Relaxed structures from a DFT study of one H2 molecule in hydrogenated amorphous silicon carbonitride (SiCN:H) with 39% H (modelled as Si36N22C28H54)

They can include metastable forms, forms that only their symmetry keeps from distorting, and reference structures, such as a clean host or a free molecule. Many lattices were held, and may come from another functional. Learned potentials proposed many of the starting structures, and made any amorphous part.

A cell of the film with one added H2 (28 C, 56 H, 22 N and 36 Si atoms), relaxed in r2SCAN+rVV10:
142
Lattice="11.5693 0.2679 -0.4327 0.2692 11.4984 0.0281 -0.4302 0.0328 11.6362" pbc="T T T"
C 7.87 11.091 0.097
Si 8.813 1.006 0.297
H 8.274 3.42 0.272
C 5.376 6.917 0.32
N 4.957 3.01 0.379
H 0.393 3.485 0.554
H 0.491 5.385 0.598
H 11.419 8.48 0.711
H 3.559 9.764 0.691
C 0.182 2.44 0.765
Si 3.411 3.7 0.935
C 8.01 2.612 0.973
H 11.015 2.728 1.135
Si 3.674 6.812 1.067
H 6.144 6.833 1.096
C 0.732 8.863 1.115
H 4.78 10.843 1.065
C 5.048 0.278 1.225
Si 1.763 1.532 1.177
Si 0.348 10.693 1.182
C 10.166 0.314 1.538
Si 6.273 3.101 1.542
Si 6.976 11.045 1.8
N 1.782 11.443 1.831
H 10.707 1.209 1.875
H 8.575 2.857 1.89
H 6.431 4.533 1.921
C 3.359 5.218 1.953
H 9.716 5.256 2.076
H 9.035 5.555 2.138
C 2.901 2.428 2.26
H 4.066 8.935 2.296
H 11.562 6.888 2.418
H 4.277 5.067 2.55
C 3.468 8.035 2.483
Si 4.309 1.266 2.594
Si 1.655 8.453 2.698
N 6.274 9.796 2.837
N 7.786 0.38 2.949
N 5.717 2.231 2.964
H 6.868 9.01 3.105
Si 9.681 11.278 3.213
H 9.632 9.79 3.286
Si 2.116 5.485 3.422
C 0.912 6.9 3.374
Si 2.113 11.335 3.511
H 5.631 6.755 3.656
N 1.457 9.78 3.809
Si 2.082 2.66 3.898
N 1.137 4.112 3.902
C 3.916 11.588 3.927
Si 6.871 1.442 3.983
Si 4.297 7.32 4.032
N 1.034 1.265 4.127
H 7.335 3.616 4.241
Si 5.338 10.381 4.235
H 0.643 7.032 4.431
N 7.727 2.763 4.641
N 3.338 5.913 4.642
H 10.771 5.726 4.688
H 1.171 9.494 4.733
N 10.535 11.728 4.781
Si 11.371 1.583 4.891
N 10.497 3.088 4.908
H 5.447 4.407 4.969
C 5.909 0.38 5.155
Si -0.019 4.218 5.243
H 9.541 8.638 5.25
C 4.746 8.8 5.163
C 3.224 2.772 5.433
Si 4.16 1.063 5.458
Si 4.063 4.531 5.494
H 8.561 5.584 5.509
Si 8.953 3.132 5.78
H 3.867 9.095 5.757
H 5.512 8.462 5.879
H 8.343 9.762 5.912
H 6.511 0.22 6.057
C 9.333 9.322 6.08
H 1.532 10.135 6.222
Si 10.657 10.63 6.22
C 8.648 4.883 6.347
H 0.793 8.514 6.31
N 0.94 4.206 6.687
N 0.736 1.442 6.791
H 1.496 5.053 6.822
C 0.793 9.519 6.756
N 3.813 0.285 6.947
Si 1.905 2.772 6.868
H 7.703 4.912 6.903
H 9.44 5.247 7.011
H 9.29 8.727 6.999
H 4.509 10.857 7.006
N 8.529 2.107 7.173
N 4.071 4.935 7.174
H 7.572 2.457 7.326
H 4.182 5.909 7.439
C 10.631 11.501 7.908
H 5.498 2.894 7.964
H 7.177 11.011 7.953
Si 0.332 0.837 8.345
H 2.887 8.642 8.302
Si 8.81 0.924 8.411
Si 4.319 3.722 8.38
Si 1.668 9.501 8.404
Si 3.296 0.775 8.497
C 2.816 2.611 8.481
H 0.71 6.058 8.723
N 7.754 11.332 8.725
H 11.22 5.002 8.807
C 2.052 11.261 8.889
H 10.847 6.691 9.247
H 9.278 8.613 9.177
H 5.577 1.109 9.322
Si 10.908 10.352 9.433
N 0.188 2.163 9.524
C 0.083 5.694 9.542
H 4.653 4.392 9.652
N 0.62 8.883 9.672
C 4.67 0.698 9.772
H 6.658 9.275 9.844
Si 1.784 2.691 10.05
C 9.405 9.365 9.971
H 5.166 11.137 9.999
H 8.515 2.655 10.08
Si 7.774 10.231 10.105
C 8.995 1.668 10.169
Si 10.796 1.83 10.436
H 3.58 9.458 10.637
Si 1.909 11.262 10.72
H 9.666 8.805 10.874
N 2.001 4.069 11.114
Si 1.05 5.527 11.112
C 0.046 11.286 11.085
H 5.101 6.143 11.23
Si 1.37 8.515 11.233
C 2.311 1.374 11.254
C 2.758 9.724 11.312
H 6.613 11.676 11.26
Si 4.147 1.393 11.432
N 2.008 6.926 11.44
H 5.091 7.905 11.44

A cell of the film with one added H2 (28 C, 56 H, 22 N and 36 Si atoms), relaxed in r2SCAN+rVV10:
142
Lattice="11.5693 0.2679 -0.4327 0.2692 11.4984 0.0281 -0.4302 0.0328 11.6362" pbc="T T T"
C 7.863 11.101 0.099
Si 8.806 1.018 0.299
H 8.26 3.432 0.268
C 5.36 6.925 0.313
N 4.95 3.017 0.38
H 0.388 3.49 0.552
H 0.469 5.39 0.574
H 11.406 8.488 0.706
H 3.551 9.77 0.69
C 0.175 2.446 0.764
Si 3.403 3.706 0.934
C 8.004 2.627 0.976
H 11.009 2.737 1.134
Si 3.661 6.817 1.066
H 6.13 6.858 1.089
C 0.72 8.87 1.113
H 4.773 10.848 1.062
C 5.041 0.283 1.224
Si 1.755 1.537 1.177
Si 0.339 10.7 1.181
C 10.158 0.323 1.54
Si 6.264 3.109 1.545
Si 6.967 11.05 1.801
N 1.775 11.447 1.83
H 10.7 1.217 1.877
H 8.571 2.878 1.891
H 6.419 4.541 1.926
C 3.349 5.223 1.951
C 2.893 2.432 2.259
H 4.051 8.94 2.296
H 11.555 6.881 2.399
H 4.266 5.073 2.549
C 3.455 8.039 2.482
Si 4.3 1.27 2.593
H 8.319 6.844 2.63
H 8.849 7.369 2.664
Si 1.642 8.456 2.696
N 6.265 9.8 2.836
N 7.777 0.385 2.951
N 5.708 2.236 2.964
H 6.854 9.006 3.095
Si 9.673 11.284 3.213
H 9.625 9.795 3.281
Si 2.104 5.487 3.419
C 0.898 6.9 3.365
Si 2.104 11.338 3.51
H 5.616 6.757 3.653
N 1.446 9.782 3.808
Si 2.074 2.662 3.897
N 1.127 4.114 3.898
C 3.907 11.591 3.926
Si 6.861 1.446 3.984
Si 4.283 7.324 4.031
N 1.026 1.266 4.127
Si 5.33 10.383 4.233
H 7.299 3.623 4.267
H 0.616 7.029 4.42
N 7.712 2.77 4.645
N 3.323 5.918 4.641
H 10.752 5.723 4.674
H 1.155 9.5 4.731
N 10.527 11.728 4.781
Si 11.362 1.584 4.89
N 10.485 3.087 4.904
H 5.433 4.416 4.966
C 5.898 0.383 5.154
Si -0.034 4.217 5.233
H 9.538 8.64 5.245
C 4.735 8.803 5.162
C 3.214 2.776 5.432
Si 4.15 1.067 5.457
Si 4.05 4.536 5.493
H 8.562 5.592 5.524
Si 8.944 3.134 5.78
H 3.858 9.1 5.756
H 5.501 8.464 5.877
H 8.336 9.758 5.91
H 6.501 0.222 6.056
C 9.328 9.32 6.077
H 1.524 10.139 6.222
Si 10.649 10.631 6.221
H 0.787 8.518 6.31
C 8.647 4.884 6.355
N 0.925 4.21 6.678
N 0.725 1.446 6.791
H 1.479 5.058 6.812
C 0.786 9.523 6.756
N 3.803 0.289 6.947
Si 1.893 2.777 6.865
H 7.704 4.913 6.915
H 9.443 5.237 7.02
H 9.286 8.722 6.994
H 4.5 10.862 7.006
N 8.518 2.105 7.169
N 4.057 4.941 7.172
H 7.556 2.444 7.312
H 4.167 5.915 7.437
C 10.622 11.503 7.909
H 5.486 2.9 7.959
H 7.176 11.007 7.953
Si 0.322 0.841 8.345
H 2.878 8.645 8.305
Si 8.801 0.928 8.412
Si 4.308 3.728 8.377
Si 1.66 9.507 8.404
Si 3.286 0.781 8.495
C 2.804 2.617 8.478
H 0.733 6.074 8.71
N 7.746 11.336 8.728
H 11.242 5.01 8.772
C 2.043 11.267 8.89
H 10.855 6.695 9.216
H 9.267 8.62 9.176
H 5.568 1.116 9.319
Si 10.899 10.356 9.434
N 0.178 2.17 9.523
C 0.096 5.702 9.518
H 4.644 4.397 9.65
N 0.612 8.888 9.672
C 4.661 0.705 9.77
H 6.649 9.282 9.852
Si 1.775 2.696 10.048
C 9.397 9.369 9.973
H 5.159 11.145 9.997
H 8.507 2.662 10.078
Si 7.767 10.237 10.11
C 8.986 1.675 10.17
Si 10.787 1.836 10.436
H 3.57 9.463 10.636
Si 1.9 11.268 10.72
H 9.656 8.804 10.874
N 1.994 4.075 11.112
Si 1.042 5.533 11.1
C 0.037 11.292 11.084
H 5.09 6.142 11.235
Si 1.361 8.521 11.233
C 2.303 1.38 11.253
C 2.749 9.73 11.313
H 6.606 11.685 11.261
Si 4.14 1.4 11.432
N 1.996 6.932 11.44
H 5.067 7.906 11.421

A cell of the film with one added H2 (28 C, 56 H, 22 N and 36 Si atoms), relaxed in r2SCAN+rVV10:
142
Lattice="11.5693 0.2679 -0.4327 0.2692 11.4984 0.0281 -0.4302 0.0328 11.6362" pbc="T T T"
C 7.854 11.101 0.108
Si 8.797 1.018 0.308
H 8.253 3.431 0.275
C 5.356 6.923 0.328
N 4.941 3.019 0.388
H 0.411 5.407 0.477
H 0.383 3.495 0.556
H 11.4 8.491 0.716
H 3.544 9.776 0.704
C 0.167 2.451 0.771
Si 3.394 3.708 0.941
C 7.996 2.627 0.983
H 11.001 2.744 1.14
Si 3.657 6.818 1.08
H 6.13 6.843 1.099
C 0.714 8.874 1.125
H 4.767 10.851 1.07
C 5.033 0.286 1.233
Si 1.746 1.54 1.185
Si 0.331 10.703 1.191
C 10.15 0.324 1.549
Si 6.257 3.111 1.552
Si 6.959 11.054 1.81
N 1.767 11.45 1.839
H 10.691 1.22 1.886
H 8.563 2.878 1.899
H 6.412 4.543 1.932
C 3.341 5.223 1.961
C 2.885 2.434 2.266
H 4.043 8.942 2.308
H 11.545 6.885 2.402
C 3.447 8.041 2.494
Si 4.292 1.273 2.601
H 4.256 5.069 2.561
Si 1.633 8.457 2.707
N 6.257 9.803 2.845
N 7.769 0.389 2.959
N 5.699 2.239 2.972
H 6.848 9.014 3.109
Si 9.664 11.283 3.221
H 9.611 9.795 3.287
Si 2.094 5.488 3.427
C 0.887 6.9 3.371
Si 2.097 11.339 3.518
H 5.607 6.759 3.667
N 1.439 9.784 3.819
Si 2.065 2.663 3.904
N 1.116 4.113 3.902
C 3.9 11.593 3.934
Si 6.853 1.45 3.993
Si 4.275 7.326 4.042
N 1.018 1.267 4.134
Si 5.322 10.386 4.243
H 7.294 3.627 4.275
H 0.602 7.027 4.425
N 3.312 5.92 4.65
N 7.702 2.773 4.657
H 10.739 5.716 4.675
H 1.143 9.504 4.741
N 10.521 11.724 4.789
Si 11.354 1.58 4.897
N 10.475 3.082 4.908
H 5.423 4.418 4.975
C 5.891 0.386 5.163
Si -0.043 4.212 5.238
C 4.726 8.806 5.172
H 9.523 8.638 5.265
C 3.206 2.776 5.439
Si 4.142 1.068 5.465
Si 4.039 4.537 5.501
H 8.565 5.592 5.554
Si 8.937 3.13 5.789
H 3.849 9.104 5.766
H 5.493 8.468 5.888
H 8.325 9.769 5.915
H 6.493 0.226 6.065
C 9.312 9.325 6.091
H 1.515 10.13 6.231
Si 10.64 10.63 6.231
H 0.775 8.511 6.326
C 8.648 4.876 6.379
N 0.914 4.2 6.682
N 0.718 1.441 6.798
H 1.457 5.053 6.829
C 0.776 9.518 6.768
Si 1.885 2.773 6.871
H 7.705 4.902 6.938
N 3.796 0.29 6.956
H 9.444 5.221 7.049
H 9.261 8.734 7.012
H 4.496 10.864 7.016
N 8.508 2.094 7.173
N 4.046 4.943 7.18
H 7.542 2.428 7.309
H 4.159 5.917 7.444
C 10.615 11.503 7.919
H 5.478 2.903 7.968
H 7.168 11.003 7.963
H 2.872 8.649 8.316
Si 0.314 0.84 8.354
Si 8.793 0.925 8.421
Si 4.299 3.73 8.385
Si 1.651 9.507 8.416
Si 3.279 0.782 8.504
C 2.796 2.617 8.485
H 0.907 6.155 8.691
N 7.738 11.332 8.738
C 2.036 11.267 8.899
H -0.16 4.78 9.042
H 10.947 6.705 9.079
H 9.264 8.612 9.198
H 5.56 1.118 9.329
C 0.212 5.735 9.427
Si 10.892 10.358 9.447
N 0.169 2.172 9.529
H 4.633 4.399 9.658
N 0.606 8.892 9.688
C 4.653 0.707 9.779
H 6.642 9.279 9.863
C 9.391 9.369 9.988
H 5.151 11.146 10.007
Si 1.767 2.697 10.056
H 8.496 2.661 10.085
H 8.836 5.538 10.146
H 8.102 5.652 10.097
Si 7.759 10.235 10.12
C 8.977 1.675 10.178
Si 10.779 1.84 10.444
H 3.565 9.466 10.651
Si 1.893 11.27 10.729
H 9.652 8.813 10.893
N 1.989 4.077 11.117
Si 1.051 5.543 11.066
C 0.03 11.296 11.094
H 5.077 6.145 11.241
Si 1.356 8.526 11.248
C 2.295 1.383 11.262
C 2.744 9.734 11.326
H 6.598 11.685 11.269
Si 4.132 1.402 11.44
H 5.068 7.908 11.442
N 1.993 6.937 11.455

A cell of the film with one added H2 (28 C, 56 H, 22 N and 36 Si atoms), relaxed in r2SCAN+rVV10:
142
Lattice="11.5693 0.2679 -0.4327 0.2692 11.4984 0.0281 -0.4302 0.0328 11.6362" pbc="T T T"
C 7.855 11.09 0.098
Si 8.799 1.006 0.299
H 8.256 3.42 0.267
C 5.355 6.911 0.312
N 4.942 3.007 0.378
H 0.38 3.482 0.552
H 0.454 5.384 0.559
H 11.4 8.478 0.706
H 3.544 9.761 0.69
C 0.167 2.437 0.764
Si 3.395 3.696 0.932
C 7.997 2.615 0.974
H 11.001 2.728 1.134
Si 3.656 6.807 1.065
H 6.128 6.834 1.084
C 0.714 8.86 1.113
H 4.765 10.84 1.062
C 5.033 0.275 1.224
Si 1.748 1.528 1.176
Si 0.332 10.69 1.18
C 10.151 0.312 1.539
Si 6.258 3.099 1.542
Si 6.96 11.042 1.799
N 1.767 11.438 1.83
H 10.692 1.207 1.877
H 8.563 2.865 1.89
H 6.412 4.531 1.921
C 3.342 5.213 1.95
C 2.886 2.423 2.258
H 4.045 8.931 2.295
H 11.545 6.876 2.406
H 4.259 5.063 2.547
C 3.449 8.029 2.481
Si 4.293 1.262 2.592
Si 1.636 8.447 2.696
N 6.257 9.792 2.835
N 7.77 0.377 2.949
N 5.701 2.228 2.963
H 6.849 9.004 3.1
Si 9.665 11.273 3.212
H 9.614 9.785 3.282
Si 2.097 5.478 3.418
C 0.891 6.892 3.367
Si 2.097 11.329 3.509
H 5.611 6.749 3.654
N 1.441 9.773 3.808
Si 2.067 2.653 3.896
N 1.12 4.104 3.896
C 3.9 11.582 3.925
Si 6.854 1.437 3.982
Si 4.278 7.315 4.03
N 1.019 1.258 4.126
Si 5.322 10.375 4.233
H 7.297 3.612 4.263
H 0.617 7.022 4.423
N 7.706 2.759 4.645
N 3.318 5.908 4.639
H 10.746 5.713 4.672
H 1.153 9.489 4.731
N 10.519 11.72 4.78
Si 11.355 1.575 4.889
N 10.479 3.078 4.902
H 5.427 4.405 4.968
C 5.892 0.374 5.154
Si -0.039 4.207 5.233
H 9.528 8.633 5.247
C 4.727 8.795 5.161
C 3.208 2.767 5.431
Si 4.143 1.058 5.456
Si 4.043 4.527 5.493
H 8.552 5.581 5.51
Si 8.938 3.127 5.779
H 3.848 9.092 5.753
H 5.491 8.456 5.878
H 8.328 9.752 5.916
H 6.495 0.215 6.055
C 9.319 9.313 6.08
H 1.516 10.13 6.221
Si 10.641 10.623 6.22
C 8.638 4.878 6.346
H 0.779 8.509 6.311
N 0.918 4.199 6.68
N 0.719 1.436 6.79
H 1.471 5.048 6.816
C 0.778 9.515 6.756
N 3.797 0.28 6.946
Si 1.887 2.768 6.865
H 7.694 4.91 6.904
H 9.432 5.239 7.009
H 9.28 8.715 6.997
H 4.492 10.852 7.006
N 8.517 2.106 7.177
N 4.048 4.934 7.172
H 7.561 2.459 7.331
H 4.155 5.908 7.434
C 10.615 11.496 7.908
H 5.485 2.905 7.981
H 7.163 11.005 7.953
Si 0.315 0.833 8.345
H 2.872 8.638 8.303
Si 8.795 0.92 8.412
Si 4.298 3.726 8.383
Si 1.653 9.498 8.404
Si 3.28 0.772 8.495
C 2.799 2.608 8.478
H 11.251 5.009 8.749
H 0.738 6.083 8.705
N 7.739 11.328 8.726
C 2.036 11.258 8.889
H 10.854 6.689 9.206
H 9.259 8.609 9.176
H 5.56 1.108 9.32
Si 10.892 10.348 9.433
N 0.17 2.161 9.522
C 0.099 5.701 9.506
H 4.616 4.404 9.655
H 8.348 5.283 9.699
N 0.605 8.88 9.672
C 4.654 0.696 9.77
H 6.642 9.272 9.848
Si 1.767 2.687 10.047
H 7.728 5.519 10.04
C 9.389 9.36 9.971
H 5.152 11.135 9.996
H 8.496 2.649 10.08
Si 7.759 10.228 10.107
C 8.979 1.664 10.17
Si 10.78 1.827 10.436
H 3.564 9.455 10.636
Si 1.893 11.259 10.719
H 9.65 8.797 10.873
N 1.985 4.065 11.111
Si 1.036 5.525 11.094
C 0.03 11.283 11.084
H 5.075 6.13 11.228
Si 1.354 8.512 11.233
C 2.295 1.371 11.253
C 2.743 9.721 11.312
H 6.599 11.675 11.26
Si 4.132 1.39 11.431
N 1.991 6.923 11.438
H 5.066 7.894 11.423

A cell of the film with one added H2 (28 C, 56 H, 22 N and 36 Si atoms), relaxed in r2SCAN+rVV10:
142
Lattice="11.5693 0.2679 -0.4327 0.2692 11.4984 0.0281 -0.4302 0.0328 11.6362" pbc="T T T"
C 7.876 11.108 0.067
H 8.271 3.437 0.227
Si 8.819 1.024 0.264
N 4.96 3.02 0.341
C 5.374 6.926 0.274
H 0.398 3.492 0.512
H 0.483 5.394 0.54
C 0.184 2.448 0.725
H 11.419 8.491 0.673
H 3.565 9.773 0.654
C 8.016 2.634 0.936
Si 3.414 3.709 0.896
Si 3.676 6.819 1.03
H 6.148 6.847 1.044
H 4.785 10.854 1.029
Si 1.766 1.54 1.139
H 11.019 2.74 1.095
C 0.733 8.873 1.078
Si 0.35 10.703 1.145
C 5.052 0.289 1.188
C 10.17 0.327 1.504
Si 6.275 3.115 1.505
H 10.714 1.22 1.844
Si 6.979 11.061 1.767
N 1.786 11.451 1.793
H 8.583 2.887 1.851
H 6.428 4.547 1.882
C 3.361 5.226 1.915
C 2.903 2.436 2.222
H 4.064 8.944 2.26
H 11.563 6.89 2.372
C 3.468 8.042 2.445
H 4.277 5.075 2.513
Si 4.312 1.277 2.556
Si 1.655 8.46 2.661
N 6.278 9.809 2.801
N 7.789 0.397 2.916
N 5.719 2.244 2.927
H 6.871 9.021 3.067
H 9.627 9.799 3.241
Si 9.683 11.287 3.177
C 0.91 6.905 3.332
Si 2.115 5.491 3.382
Si 2.118 11.342 3.473
H 5.63 6.763 3.622
N 1.462 9.786 3.773
C 3.651 0.099 3.861
Si 6.872 1.457 3.949
Si 2.084 2.666 3.86
N 1.136 4.117 3.861
Si 4.296 7.329 3.995
N 1.038 1.27 4.09
H 7.326 3.636 4.221
Si 5.341 10.391 4.198
H 0.636 7.035 4.389
N 7.721 2.782 4.614
H 10.757 5.719 4.633
N 3.335 5.922 4.604
H 1.18 9.502 4.698
N 10.541 11.727 4.744
Si 11.375 1.583 4.853
N 10.497 3.085 4.865
H 5.446 4.422 4.938
C 5.91 0.392 5.119
C 4.744 8.812 5.124
Si -0.024 4.217 5.197
H 9.554 8.645 5.202
Si 4.161 1.072 5.421
C 3.224 2.781 5.396
Si 4.059 4.542 5.459
H 8.593 5.603 5.562
Si 8.959 3.128 5.747
H 3.865 9.108 5.716
H 5.508 8.474 5.842
H 8.35 9.754 5.879
H 6.512 0.23 6.022
C 9.343 9.318 6.04
H 1.538 10.143 6.188
Si 10.663 10.631 6.184
H 0.804 8.52 6.272
C 8.682 4.865 6.366
N 0.933 4.21 6.644
C 0.8 9.524 6.72
N 0.736 1.446 6.754
Si 1.903 2.778 6.829
H 1.489 5.058 6.777
N 3.81 0.291 6.908
H 7.747 4.876 6.939
H 9.489 5.186 7.035
H 9.307 8.713 6.952
H 4.499 10.86 6.965
N 8.522 2.079 7.119
N 4.06 4.945 7.139
H 7.55 2.4 7.242
H 4.205 5.915 7.404
H 5.495 2.899 7.913
H 6.571 6.931 7.863
H 7.195 10.987 7.919
C 10.635 11.501 7.874
Si 0.334 0.84 8.309
Si 4.319 3.728 8.338
H 2.894 8.65 8.27
Si 8.811 0.92 8.375
C 2.815 2.618 8.441
H 6.388 7.453 8.365
Si 1.673 9.506 8.369
Si 3.297 0.783 8.459
H 11.252 5.012 8.742
H 0.741 6.075 8.675
N 7.757 11.328 8.695
C 2.055 11.267 8.854
H 9.271 8.623 9.136
H 10.864 6.697 9.182
H 5.579 1.119 9.282
Si 10.911 10.355 9.399
N 0.187 2.172 9.484
C 0.105 5.705 9.485
H 4.663 4.391 9.612
N 0.624 8.888 9.638
C 4.672 0.708 9.733
H 6.656 9.29 9.842
C 9.408 9.366 9.938
Si 1.784 2.698 10.011
H 8.515 2.661 10.036
H 5.171 11.148 9.96
C 8.996 1.675 10.13
Si 7.781 10.239 10.084
Si 10.798 1.837 10.397
H 3.582 9.466 10.6
Si 1.911 11.27 10.684
H 9.672 8.794 10.833
C 0.048 11.293 11.047
N 2.004 4.077 11.074
Si 1.054 5.536 11.065
H 6.351 0.19 11.197
C 2.313 1.383 11.216
H 5.095 6.151 11.185
Si 1.373 8.523 11.199
C 2.762 9.732 11.277
Si 4.15 1.403 11.394
N 2.01 6.935 11.404
H 5.083 7.913 11.391

A cell of the film with one added H2 (28 C, 56 H, 22 N and 36 Si atoms), relaxed in r2SCAN+rVV10:
142
Lattice="11.5693 0.2679 -0.4327 0.2692 11.4984 0.0281 -0.4302 0.0328 11.6362" pbc="T T T"
Si 4.553 1.37 -0.164
H 5.484 7.879 -0.168
C 7.846 11.104 0.139
Si 8.789 1.02 0.339
H 8.247 3.436 0.31
N 4.932 3.02 0.419
C 5.346 6.928 0.358
H 0.37 3.493 0.592
H 0.454 5.394 0.616
H 11.388 8.492 0.748
H 3.533 9.774 0.732
C 0.157 2.448 0.804
C 7.987 2.63 1.016
Si 3.386 3.709 0.974
Si 3.645 6.82 1.107
H 6.115 6.859 1.134
H 4.756 10.852 1.104
Si 1.738 1.54 1.216
H 10.992 2.74 1.174
C 0.703 8.873 1.153
Si 0.322 10.703 1.221
C 5.024 0.287 1.265
C 10.141 0.325 1.579
Si 6.247 3.112 1.584
Si 6.951 11.055 1.842
H 10.683 1.22 1.918
H 8.553 2.878 1.933
N 1.758 11.45 1.87
H 6.402 4.545 1.964
C 3.332 5.226 1.992
C 2.876 2.435 2.299
H 4.033 8.944 2.338
H 11.536 6.885 2.44
C 3.437 8.042 2.523
Si 4.283 1.274 2.633
H 4.248 5.076 2.59
H 8.253 6.845 2.738
Si 1.624 8.459 2.737
H 8.798 7.336 2.879
N 6.25 9.805 2.877
N 7.761 0.391 2.991
N 5.691 2.24 3.004
H 6.84 9.013 3.139
H 9.605 9.799 3.321
Si 9.656 11.287 3.253
C 0.879 6.903 3.406
Si 2.086 5.491 3.459
Si 2.087 11.341 3.55
H 5.597 6.759 3.695
N 1.429 9.786 3.849
Si 2.056 2.666 3.937
N 1.109 4.116 3.938
Si 6.845 1.452 4.024
C 3.891 11.594 3.966
Si 4.266 7.327 4.072
N 1.009 1.27 4.166
H 7.285 3.63 4.305
Si 5.313 10.388 4.274
H 0.599 7.033 4.461
N 7.694 2.777 4.686
H 10.734 5.724 4.712
N 3.304 5.922 4.682
H 1.142 9.502 4.773
N 10.511 11.731 4.82
Si 11.345 1.586 4.929
N 10.468 3.088 4.943
H 5.415 4.421 5.008
C 5.882 0.388 5.195
C 4.719 8.807 5.202
Si -0.051 4.219 5.274
H 9.523 8.639 5.29
Si 4.133 1.07 5.497
C 3.196 2.779 5.472
Si 4.031 4.54 5.534
H 8.553 5.598 5.582
Si 8.928 3.136 5.821
H 3.843 9.103 5.799
H 5.487 8.467 5.916
H 8.32 9.763 5.942
H 6.484 0.228 6.097
C 9.31 9.324 6.117
H 1.507 10.142 6.263
Si 10.632 10.634 6.26
C 8.64 4.882 6.407
H 0.771 8.52 6.35
N 0.907 4.211 6.72
N 0.708 1.448 6.83
C 0.769 9.526 6.796
Si 1.875 2.78 6.905
H 1.46 5.06 6.854
N 3.785 0.292 6.987
H 7.7 4.913 6.973
H 9.263 8.731 7.036
H 4.481 10.864 7.046
H 9.442 5.226 7.07
N 8.5 2.102 7.206
N 4.037 4.945 7.213
H 7.538 2.442 7.349
H 4.15 5.919 7.478
C 10.606 11.505 7.949
H 5.469 2.905 8
H 7.158 11.007 7.993
H 2.863 8.65 8.344
Si 0.305 0.843 8.385
Si 4.29 3.732 8.418
Si 1.643 9.509 8.445
Si 3.269 0.784 8.536
Si 8.784 0.928 8.451
C 2.787 2.619 8.518
H 11.227 5.012 8.813
H 0.714 6.08 8.753
N 7.729 11.336 8.768
C 2.026 11.269 8.93
H 9.25 8.621 9.217
H 10.835 6.695 9.259
H 5.551 1.12 9.36
Si 10.882 10.358 9.474
N 0.16 2.172 9.562
C 0.079 5.705 9.561
H 4.625 4.4 9.691
N 0.595 8.89 9.713
C 4.644 0.708 9.81
H 6.632 9.283 9.894
C 9.38 9.371 10.013
H 5.142 11.148 10.037
Si 1.757 2.699 10.088
H 8.489 2.664 10.116
C 8.969 1.677 10.209
Si 7.75 10.239 10.15
Si 10.77 1.839 10.476
H 3.553 9.466 10.678
Si 1.883 11.271 10.76
H 9.641 8.807 10.914
Si 1.026 5.536 11.142
C 0.02 11.294 11.124
N 1.976 4.077 11.152
H 6.32 0.189 11.273
C 2.286 1.383 11.293
H 5.076 6.148 11.277
Si 1.344 8.524 11.274
C 2.732 9.733 11.354
N 1.981 6.935 11.48
